Relaxed structures from a DFT study of P at the coincidence interface of Cu(111) with Si-terminated 3C-SiC(111)

They can include metastable forms and reference structures, such as a clean host or a free molecule. Learned potentials proposed many of the starting structures, and made any amorphous part.

A slab (C36Cu90PSi36, net moment 6.5 μB), relaxed in r2SCAN with the first 31 atoms held:
163
Lattice="8.8487 2.1895 0 -6.3205 6.5684 0 0 0 35.41" pbc="T T F"
Si -2.102 2.193 14.074
Si 0.854 2.906 14.081
Si 3.801 3.646 14.077
Si -4.214 4.379 14.081
Si -1.255 5.105 14.096
Si 1.691 5.828 14.074
Si -6.311 6.565 14.053
Si -3.354 7.295 14.074
Si -0.404 8.031 14.081
C 4.23 1.941 14.643
C 2.111 4.127 14.643
C 5.064 4.869 14.643
C 1.278 1.195 14.693
C 7.186 2.686 14.693
C -0.829 3.401 14.708
C -2.944 5.589 14.708
C 0.008 6.327 14.708
C 2.941 7.057 14.693
Cu -1.25 2.238 16.516
Cu -0.014 4.308 16.505
Cu -2.566 4.429 16.505
Cu -3.741 6.535 16.516
Cu 1.226 6.544 16.516
Cu -6.311 6.565 16.517
Cu -1.185 6.579 16.505
Cu 1.317 2.078 16.568
Cu 3.895 2.175 16.596
Cu 6.401 2.278 16.568
Cu 2.481 4.3 16.596
Cu 5.029 4.463 16.596
Cu 3.686 6.581 16.568
Si -2.099 2.188 6.505
Si 0.851 2.918 6.505
Si 3.801 3.646 6.503
Si -4.203 4.375 6.505
Si -1.255 5.105 6.5
Si 1.693 5.833 6.505
Si -6.312 6.565 6.502
Si -3.36 7.295 6.505
Si -0.414 8.023 6.505
C 1.273 1.213 7.109
C 4.223 1.943 7.118
C 7.172 2.673 7.109
C -0.835 3.403 7.114
C 2.115 4.132 7.118
C 5.065 4.862 7.118
C -2.94 5.592 7.114
C 0.009 6.321 7.114
C 2.959 7.051 7.109
Si 1.274 1.213 9.018
Si 4.223 1.943 9.024
Si 7.171 2.673 9.018
Si -0.835 3.403 9.023
Si 2.115 4.132 9.024
Si 5.065 4.863 9.024
Si -2.939 5.593 9.023
Si 0.009 6.32 9.023
Si 2.959 7.051 9.018
C -0.412 1.699 9.636
C 2.536 2.427 9.643
C 5.489 3.159 9.643
C -2.519 3.891 9.647
C 0.429 4.618 9.647
C 3.378 5.35 9.643
C -4.627 6.079 9.636
C -1.675 6.807 9.647
C 1.274 7.538 9.636
Si -0.412 1.701 11.538
Si 2.538 2.428 11.547
Si 5.488 3.161 11.547
Si 3.378 5.349 11.547
Si -4.625 6.078 11.538
Si 1.272 7.538 11.538
Si -2.521 3.892 11.553
Si 0.429 4.616 11.553
Si -1.673 6.808 11.553
C -2.092 2.188 12.164
C 0.85 2.909 12.166
C 3.801 3.646 12.157
C -4.21 4.381 12.166
C -1.255 5.105 12.182
C 1.69 5.839 12.164
C -6.311 6.565 12.155
C -3.363 7.289 12.164
C -0.405 8.026 12.166
Cu -0.011 1.45 18.612
Cu 2.555 1.459 18.621
Cu 5.096 1.454 18.612
Cu -1.28 3.649 18.588
Cu 1.256 3.616 18.612
Cu 3.8 3.643 18.628
Cu 6.315 3.66 18.622
Cu 0.017 5.811 18.587
Cu 2.53 5.815 18.621
Cu -5.044 5.852 18.612
Cu -2.506 5.852 18.588
Cu 5.049 5.861 18.613
Cu 1.285 8.01 18.611
Cu 1.269 0.725 20.677
Cu -2.528 2.917 20.677
Cu -0.004 2.907 20.671
Cu 2.532 2.911 20.691
Cu 5.062 2.908 20.691
Cu 7.587 2.907 20.677
Cu -3.785 5.11 20.672
Cu -1.259 5.1 20.665
Cu 1.266 5.09 20.675
Cu 3.799 5.1 20.691
Cu -2.514 7.292 20.675
Cu 0.013 7.281 20.671
Cu 2.537 7.286 20.676
Cu -1.267 2.177 22.733
Cu 1.265 2.176 22.739
Cu 6.322 2.175 22.738
Cu -2.529 4.369 22.738
Cu -0.001 4.36 22.738
Cu 2.53 4.367 22.75
Cu 5.06 4.365 22.75
Cu 1.267 6.55 22.733
Cu -3.786 6.558 22.735
Cu -1.257 6.556 22.739
Cu 3.796 6.554 22.738
Cu 2.53 8.743 22.731
Cu 3.792 2.176 22.751
Cu -0.003 1.446 24.788
Cu 2.52 1.44 24.814
Cu 5.052 1.444 24.811
Cu -1.27 3.632 24.804
Cu 1.264 3.633 24.81
Cu 3.791 3.633 24.821
Cu 6.325 3.628 24.814
Cu -5.053 5.821 24.789
Cu -2.526 5.826 24.804
Cu 0.001 5.817 24.805
Cu 2.527 5.829 24.814
Cu 5.054 5.819 24.81
Cu 1.259 8.007 24.79
Cu 1.242 0.702 26.853
Cu -2.523 2.884 26.874
Cu -0.004 2.915 26.853
Cu 2.519 2.888 26.874
Cu 5.062 2.897 26.874
Cu 7.595 2.887 26.853
Cu -3.781 5.078 26.854
Cu -1.268 5.087 26.859
Cu 1.268 5.102 26.872
Cu 3.784 5.097 26.874
Cu -2.551 7.274 26.873
Cu -0.02 7.268 26.854
Cu 2.527 7.297 26.854
Cu -1.244 2.149 28.919
Cu 1.255 2.146 28.921
Cu 3.803 2.165 28.904
Cu 6.336 2.172 28.92
Cu -2.524 4.338 28.9
Cu 2.516 4.342 28.903
Cu 0.005 4.371 28.899
Cu 5.044 4.37 28.904
Cu -3.825 6.531 28.92
Cu -1.288 6.546 28.9
Cu 1.26 6.572 28.918
Cu 3.77 6.559 28.921
P 2.523 8.733 28.918

A slab (C36Cu90PSi36, net moment 1 μB), relaxed in r2SCAN with the first 31 atoms held:
163
Lattice="8.8487 2.1895 0 -6.3205 6.5684 0 0 0 35.41" pbc="T T F"
Si -2.102 2.193 14.074
Si 0.854 2.906 14.081
Si 3.801 3.646 14.077
Si -4.214 4.379 14.081
Si -1.255 5.105 14.096
Si 1.691 5.828 14.074
Si -6.311 6.565 14.053
Si -3.354 7.295 14.074
Si -0.404 8.031 14.081
C 4.23 1.941 14.643
C 2.111 4.127 14.643
C 5.064 4.869 14.643
C 1.278 1.195 14.693
C 7.186 2.686 14.693
C -0.829 3.401 14.708
C -2.944 5.589 14.708
C 0.008 6.327 14.708
C 2.941 7.057 14.693
Cu -1.25 2.238 16.516
Cu -0.014 4.308 16.505
Cu -2.566 4.429 16.505
Cu -3.741 6.535 16.516
Cu 1.226 6.544 16.516
Cu -6.311 6.565 16.517
Cu -1.185 6.579 16.505
Cu 1.317 2.078 16.568
Cu 3.895 2.175 16.596
Cu 6.401 2.278 16.568
Cu 2.481 4.3 16.596
Cu 5.029 4.463 16.596
Cu 3.686 6.581 16.568
P -0.411 1.69 4.715
Si -4.189 4.418 6.403
Si 1.66 5.865 6.399
Si -0.026 0.138 6.463
Si -1.942 2.139 6.454
Si 0.735 2.802 6.453
Si -1.254 5.088 6.519
Si -3.393 7.283 6.516
Si -0.377 8.035 6.515
Si 3.802 3.64 6.722
C 2.071 4.106 6.926
C 5.116 4.858 6.927
C 2.945 7.103 6.961
C 4.225 1.935 7.078
C -2.94 5.59 7.117
C 0.005 6.321 7.106
C 1.292 1.209 7.21
C 7.16 2.662 7.213
C -0.839 3.421 7.208
Si 2.952 7.077 8.943
Si 4.224 1.94 9.042
Si 2.097 4.121 8.987
Si 5.086 4.862 8.988
Si -2.947 5.591 9.017
Si 0.014 6.323 9.012
Si 1.277 1.208 9.062
Si 7.171 2.667 9.063
Si -0.836 3.405 9.06
C 3.377 5.355 9.537
C 2.539 2.438 9.637
C 5.481 3.168 9.638
C -2.529 3.89 9.639
C 0.437 4.622 9.637
C -4.632 6.066 9.634
C -1.675 6.805 9.633
C 1.282 7.529 9.632
C -0.412 1.7 9.668
Si 3.377 5.351 11.519
Si -4.63 6.071 11.538
Si 1.279 7.533 11.537
Si -0.412 1.7 11.556
Si 2.538 2.434 11.553
Si 5.484 3.167 11.553
Si -2.529 3.887 11.555
Si 0.438 4.617 11.554
Si -1.674 6.81 11.551
C 3.799 3.654 12.142
C 1.696 5.837 12.149
C -3.365 7.289 12.149
C -2.094 2.189 12.162
C 0.851 2.912 12.164
C -1.255 5.103 12.163
C -6.311 6.562 12.154
C 4.634 6.565 12.152
C -0.404 8.027 12.152
Cu -0.008 1.45 18.612
Cu 2.556 1.457 18.62
Cu 5.1 1.453 18.612
Cu -1.278 3.649 18.586
Cu 1.256 3.616 18.611
Cu 3.802 3.644 18.627
Cu 6.32 3.659 18.621
Cu 0.02 5.811 18.586
Cu 2.531 5.816 18.62
Cu -5.042 5.852 18.612
Cu -2.503 5.853 18.586
Cu 5.051 5.863 18.613
Cu 1.288 8.01 18.612
Cu 1.269 0.723 20.681
Cu -2.524 2.914 20.675
Cu -0.003 2.906 20.672
Cu 2.532 2.908 20.687
Cu 5.068 2.906 20.689
Cu 7.592 2.905 20.681
Cu -3.782 5.111 20.673
Cu -1.257 5.1 20.66
Cu 1.27 5.092 20.674
Cu 3.802 5.101 20.689
Cu -2.514 7.29 20.674
Cu 0.017 7.28 20.672
Cu 2.542 7.288 20.681
Cu -1.262 2.174 22.738
Cu 1.261 2.177 22.742
Cu 3.796 2.176 22.741
Cu 6.329 2.171 22.742
Cu -2.523 4.368 22.733
Cu 0.002 4.366 22.731
Cu 2.532 4.368 22.741
Cu 5.064 4.365 22.741
Cu -3.788 6.558 22.739
Cu -1.258 6.554 22.732
Cu 1.272 6.554 22.738
Cu 3.801 6.56 22.742
Cu 2.533 8.744 22.752
Cu 0 1.443 24.814
Cu 2.521 1.444 24.801
Cu 5.056 1.442 24.802
Cu -1.261 3.634 24.796
Cu 1.263 3.638 24.801
Cu 3.793 3.635 24.801
Cu 6.327 3.628 24.802
Cu -5.055 5.826 24.815
Cu -2.528 5.824 24.796
Cu 0.002 5.827 24.798
Cu 2.532 5.832 24.804
Cu 5.061 5.824 24.801
Cu 1.268 8.013 24.816
Cu -2.529 2.894 26.847
Cu -1.265 5.087 26.846
Cu 1.266 5.09 26.848
Cu -2.534 7.277 26.846
Cu 1.241 0.699 26.895
Cu -0.001 2.891 26.858
Cu 2.528 2.894 26.851
Cu 5.056 2.901 26.852
Cu 7.601 2.885 26.897
Cu -3.8 5.09 26.858
Cu 3.788 5.088 26.852
Cu 0.004 7.281 26.86
Cu 2.529 7.3 26.898
Cu -1.277 2.19 28.869
Cu 1.273 2.191 28.871
Cu 3.782 2.167 28.899
Cu 6.294 2.166 28.872
Cu 5.059 4.349 28.9
Cu -2.532 4.362 28.898
Cu -0.005 4.352 28.898
Cu 2.531 4.365 28.9
Cu -3.77 6.545 28.868
Cu -1.259 6.546 28.898
Cu 1.249 6.526 28.87
Cu 3.805 6.525 28.872
